Relaxed structures from a DFT study of the aqueous cleavage of the Si-O bond of Si(CH2Cl)(OH)2-OSiH3 (a cluster model of a low-k film or a silane's monolayer) by water; 3 further explicit waters

They can include metastable forms and fragments. Learned potentials proposed many of the starting structures.

The reactants' complex (1 C, 1 Cl, 15 H, 7 O and 2 Si atoms, singlet), relaxed in B3LYP-D4 in a continuum of water:
26
pbc="F F F"
O 1.477 -0.97 -0.655
Si 1.11 -0.452 0.847
O -0.413 -0.882 1.281
C 2.338 -1.185 2.048
Cl 4.04 -0.64 1.694
O 1.184 1.17 0.979
Si 1.361 2.646 0.277
O -1.565 -2.717 -0.27
O -1.844 1.26 -1.889
O -2.175 1.222 0.829
O -0.649 -1.115 -2.302
H -0.574 -1.314 -3.247
H -0.865 -1.621 0.78
H 2.118 -0.877 3.08
H 2.342 -2.282 2.006
H 0.887 2.607 -1.128
H 2.791 3.038 0.304
H 0.562 3.628 1.045
H 0.756 -1.017 -1.337
H -2.533 -2.728 -0.205
H -1.218 1.978 -2.07
H -1.364 -2.24 -1.11
H -1.605 0.462 1.086
H -3.072 0.97 1.096
H -1.102 -0.229 -2.231
H -1.987 1.288 -0.909

The products' complex (1 C, 1 Cl, 15 H, 7 O and 2 Si atoms, singlet), relaxed in B3LYP-D4 in a continuum of water:
26
pbc="F F F"
O 2.419 0.293 1.398
Si 1.43 0.119 0.107
O 2.164 0.869 -1.133
C 1.185 -1.715 -0.203
Cl 0.085 -2.017 -1.625
O -1.622 1.361 -1.729
Si -2.853 0.309 -2.088
O -1.225 -0.109 2.554
O 0.679 1.578 -3.252
O 1.262 -0.672 3.693
O -0.044 0.819 0.35
H 2.094 -0.057 2.263
H 1.643 1.111 -1.948
H 2.133 -2.224 -0.424
H 0.72 -2.21 0.662
H -3.196 -0.506 -0.898
H -2.47 -0.583 -3.21
H -4.027 1.114 -2.505
H -1.71 0.562 3.059
H -0.428 -0.315 3.094
H 0.678 0.895 -3.94
H -0.214 1.524 -2.838
H 1.498 -0.214 4.516
H 1.431 -1.612 3.872
H -0.563 0.515 1.15
H -1.068 1.166 -0.924

An intermediate (1 C, 1 Cl, 15 H, 7 O and 2 Si atoms, singlet), relaxed in B3LYP-D4 in a continuum of water:
26
pbc="F F F"
O 0.603 -0.215 -1.101
Si 0.062 -0.839 0.394
O -0.776 0.234 1.444
C 0.179 -2.673 0.919
Cl 1.465 -3.179 2.123
O -1.471 -1.262 -0.383
Si -1.955 -1.527 -1.912
O 1.611 -0.332 1.095
O -0.158 2.69 0.932
O -0.393 2.303 -1.604
O 2.301 2.21 1.301
H 1.541 0.025 -1.083
H -1.735 0.157 1.321
H -0.771 -2.985 1.37
H 0.346 -3.3 0.032
H -3.302 -2.159 -1.878
H -1.044 -2.447 -2.648
H -2.071 -0.272 -2.704
H 2.879 2.451 0.56
H 1.864 -0.816 1.893
H -0.468 1.758 1.229
H -0.303 2.673 -0.083
H -0.106 1.356 -1.56
H -1.303 2.283 -1.938
H 2.135 1.221 1.212
H 0.871 2.641 1.069

An intermediate (1 C, 1 Cl, 15 H, 7 O and 2 Si atoms, singlet), relaxed in B3LYP-D4 in a continuum of water:
26
pbc="F F F"
O -0.018 -2.237 1.014
Si -0.65 -0.973 0.114
O 0.017 -0.594 -1.384
C -2.171 -1.977 -0.532
Cl -3.228 -1.024 -1.691
O 0.927 -0.074 0.831
Si 2.022 -0.714 1.94
O -1.233 2.948 0.338
O 1.399 2.299 0.086
O -1.506 0.251 0.895
O 1.72 1.284 -2.432
H -0.505 -3.074 1.02
H -0.542 -0.839 -2.137
H -1.871 -2.877 -1.089
H -2.84 -2.291 0.281
H 1.353 -1.073 3.206
H 2.969 0.4 2.188
H 2.76 -1.858 1.368
H -1.386 1.991 0.522
H -1.701 3.123 -0.493
H 0.493 2.696 0.098
H 1.105 0.909 0.531
H 1.598 2.12 -0.865
H -2.468 0.141 0.861
H 2.594 0.895 -2.587
H 1.165 0.546 -2.083
